Relaxed structures: Fm-3m SrF2(111) on P63/mmc InSe(0001)

1 cell of SrF2(111) on 1 of InSe(0001), with [01-1] along [11-20]; the film is strained by −1.4% and −1.4% in the plane and +1.3% along its normal. The learned potential PET-MAD placed the film on the substrate, for up to three pairs of terminations. DFT then relaxed up to 6 Å on each side of the interface, with the rest of the substrate held and the rest of the film rigid, and the same atoms of each slab alone.

The interface (12 F, 6 In, 6 Se and 6 Sr atoms), relaxed in r2SCAN+rVV10:
30
Lattice="4.0256 0 0 -2.0128 3.4863 0 0 0 57.6" pbc="T T F"
Se 0.006 2.33 7.099
In 2.019 1.17 8.368
In 2.013 1.162 11.166
Se 0 2.324 12.434
Se 2.013 1.162 15.563
In 0 2.324 16.831
In 0 2.324 19.622
Se 2.013 1.162 20.889
Se 0 2.324 24.018
In 2.013 1.162 25.285
In 2.012 1.157 28.073
Se 0 2.319 29.317
F 2.013 1.146 31.922
Sr 0 2.308 32.781
F 2.013 3.47 33.644
F 0 2.307 35.273
Sr 2.012 3.469 36.142
F 2.013 1.144 36.996
F 2.013 3.469 38.654
Sr 2.013 1.144 39.514
F 0 2.306 40.374
F 2.013 1.144 42.032
Sr 0 2.306 42.892
F 2.013 3.469 43.752
F 0 2.306 45.41
Sr 2.012 3.467 46.272
F 2.012 1.146 47.138
F 2.015 3.471 48.764
Sr 2.014 1.146 49.632
F 0 2.311 50.482

The strained slab of Fm-3m SrF2(111) alone (12 F and 6 Sr atoms), relaxed in r2SCAN+rVV10:
18
Lattice="4.0256 0 0 -2.0128 3.4863 0 0 0 32" pbc="T T F"
F 2.014 1.144 6.719
Sr -0.001 2.304 7.57
F 2.014 3.465 8.44
F 0 2.306 10.065
Sr 2.011 3.466 10.932
F 2.012 1.142 11.795
F 2.012 3.466 13.454
Sr 2.012 1.142 14.313
F -0.001 2.304 15.173
F 2.012 1.142 16.832
Sr -0.001 2.304 17.692
F 2.012 3.466 18.551
F -0.001 2.304 20.21
Sr 2.011 3.465 21.072
F 2.011 1.144 21.937
F 2.014 3.469 23.564
Sr 2.013 1.144 24.432
F -0.001 2.309 25.281
